Relaxed surfaces of SrY3Zn2Si2Sb2 (R-3m)

Miller indices refer to the conventional cell with roughly a = 4.3 Å, c = 47.5 Å. A slab's termination, or an adsorbate's site, needn't be the most stable one. Unless it was free, the lattice is the bulk crystal's, which may come from another functional.

A (0001) slab (4 Sb, 4 Si, 2 Sr, 6 Y and 4 Zn atoms), relaxed in r2SCAN:
20
Lattice="4.2611 0 0 0 7.3804 0 0 0 31.1626" pbc="T T F"
Sr 0 7.289 7.922
Si 2.131 1.224 9.967
Zn 0 2.492 9.988
Si 0 4.933 10.095
Zn 2.131 6.118 10.091
Y 2.131 3.698 11.938
Y 0 7.376 11.98
Sb 0 2.464 13.745
Sb 2.131 6.149 13.764
Y 2.131 1.23 15.581
Y 0 4.92 15.581
Sb 2.131 3.691 17.398
Sb 0 7.377 17.418
Y 0 2.464 19.182
Y 2.131 6.142 19.225
Zn 2.131 3.723 21.071
Si 0 4.907 21.067
Si 2.131 1.236 21.196
Zn 0 7.348 21.174
Sr 0 2.551 23.24

A (0001) slab (2 Sb, 2 Si, 1 Sr, 3 Y and 2 Zn atoms), relaxed in r2SCAN with the first 3 atoms held:
10
Lattice="4.2611 0 0 -2.1305 3.6902 0 0 0 28.8711" pbc="T T F"
Y 0 0 13.29
Sb 0 2.46 15.112
Y 2.131 1.23 16.893
Zn 2.131 1.23 7.654
Si 0 0 7.914
Y 0 2.46 9.58
Sb 2.131 1.23 11.481
Si 0 0 18.816
Zn 0 2.46 18.978
Sr 2.131 1.23 21.12

A (1 0 -1 10) slab (8 Sb, 8 Si, 4 Sr, 12 Y and 8 Zn atoms), relaxed in r2SCAN:
40
Lattice="4.2611 0 0 0 19.9941 0 0 0 25.1871" pbc="T T F"
Sb 0 18.523 7.847
Si 0 2.895 7.95
Y 2.131 0.788 8.043
Zn 2.131 8.79 8.038
Sb 0 14.098 8.12
Sr 0 6.275 8.223
Y 2.131 16.343 8.209
Y 2.131 11.988 8.589
Si 0 9.776 8.69
Zn 2.131 3.727 8.789
Zn 0 11.232 10.646
Si 2.131 5.296 10.717
Y 0 2.991 10.924
Y 0 18.629 11.03
Sb 2.131 0.811 11.077
Sr 2.131 8.593 11.128
Sb 2.131 16.418 11.204
Y 0 14.245 11.316
Zn 0 6.013 11.686
Si 2.131 11.947 11.653
Si 0 7.609 13.534
Zn 2.131 13.543 13.501
Y 2.131 5.311 13.871
Sb 0 3.138 13.983
Sr 0 10.963 14.059
Sb 0 18.745 14.11
Y 2.131 0.927 14.157
Y 2.131 16.565 14.263
Zn 2.131 8.324 14.541
Si 0 14.26 14.47
Zn 0 15.829 16.398
Si 2.131 9.78 16.497
Y 0 7.568 16.598
Y 0 3.212 16.978
Sr 2.131 13.281 16.964
Sb 2.131 5.458 17.067
Zn 0 10.766 17.149
Y 0 18.768 17.144
Si 2.131 16.661 17.238
Sb 2.131 1.033 17.34

A (10-17) slab (16 Sb, 16 Si, 8 Sr, 24 Y and 16 Zn atoms), relaxed in r2SCAN:
80
Lattice="4.2611 0 0 0 35.9221 0 0 0 28.4633" pbc="T T F"
Zn 0 30.02 7.893
Sr 0 9.165 8
Zn 2.131 11.53 8.037
Si 2.131 30.445 8.679
Sb 2.131 34.895 8.821
Si 0 12.388 8.906
Sb 0 16.707 9.001
Y 2.131 14.562 9.137
Y 0 32.816 9.052
Sb 2.131 3.311 9.322
Y 0 1.111 9.355
Y 2.131 18.894 9.419
Sb 0 21.092 9.36
Y 2.131 23.283 9.87
Y 0 5.391 9.986
Si 2.131 7.639 10.061
Si 0 25.37 10.08
Sr 0 28.64 10.827
Zn 2.131 31.474 10.873
Zn 0 13.537 11.046
Zn 2.131 26.07 11.025
Sr 2.131 10.86 11.105
Zn 0 8.218 11.2
Si 0 32.047 11.939
Y 2.131 34.383 12.032
Si 2.131 14.061 12.167
Y 0 16.368 12.198
Sb 0 0.624 12.293
Sb 2.131 18.522 12.395
Y 2.131 2.813 12.494
Y 0 20.732 12.526
Sb 0 4.968 12.932
Sb 2.131 22.874 12.877
Y 0 25.047 13.026
Si 2.131 27.405 13.128
Y 2.131 7.146 13.153
Si 0 9.462 13.331
Zn 0 33.283 14.043
Sr 2.131 30.588 14.127
Zn 0 27.942 14.208
Sr 0 12.681 14.336
Zn 2.131 15.327 14.255
Zn 2.131 9.986 14.42
Si 2.131 33.807 15.133
Y 0 0.2 15.31
Si 0 15.864 15.335
Y 2.131 18.222 15.437
Sb 2.131 2.379 15.531
Sb 0 20.395 15.586
Y 2.131 22.537 15.938
Y 0 4.534 15.969
Sb 0 24.746 16.068
Sb 2.131 6.722 16.17
Y 2.131 26.901 16.265
Si 0 29.208 16.297
Y 0 8.886 16.431
Si 2.131 11.221 16.524
Zn 2.131 35.051 17.263
Zn 0 17.198 17.438
Zn 2.131 29.731 17.418
Sr 0 32.409 17.358
Zn 0 11.795 17.59
Sr 2.131 14.629 17.636
Si 2.131 17.899 18.383
Si 0 35.63 18.402
Y 2.131 1.956 18.478
Y 0 19.986 18.594
Y 0 24.375 19.044
Sb 0 4.035 19.142
Y 2.131 6.236 19.108
Sb 2.131 22.177 19.104
Y 0 28.706 19.327
Y 2.131 10.453 19.411
Sb 2.131 26.562 19.462
Sb 0 8.374 19.643
Si 2.131 30.881 19.558
Si 0 12.824 19.784
Zn 0 31.739 20.426
Sr 2.131 34.104 20.463
Zn 2.131 13.249 20.57
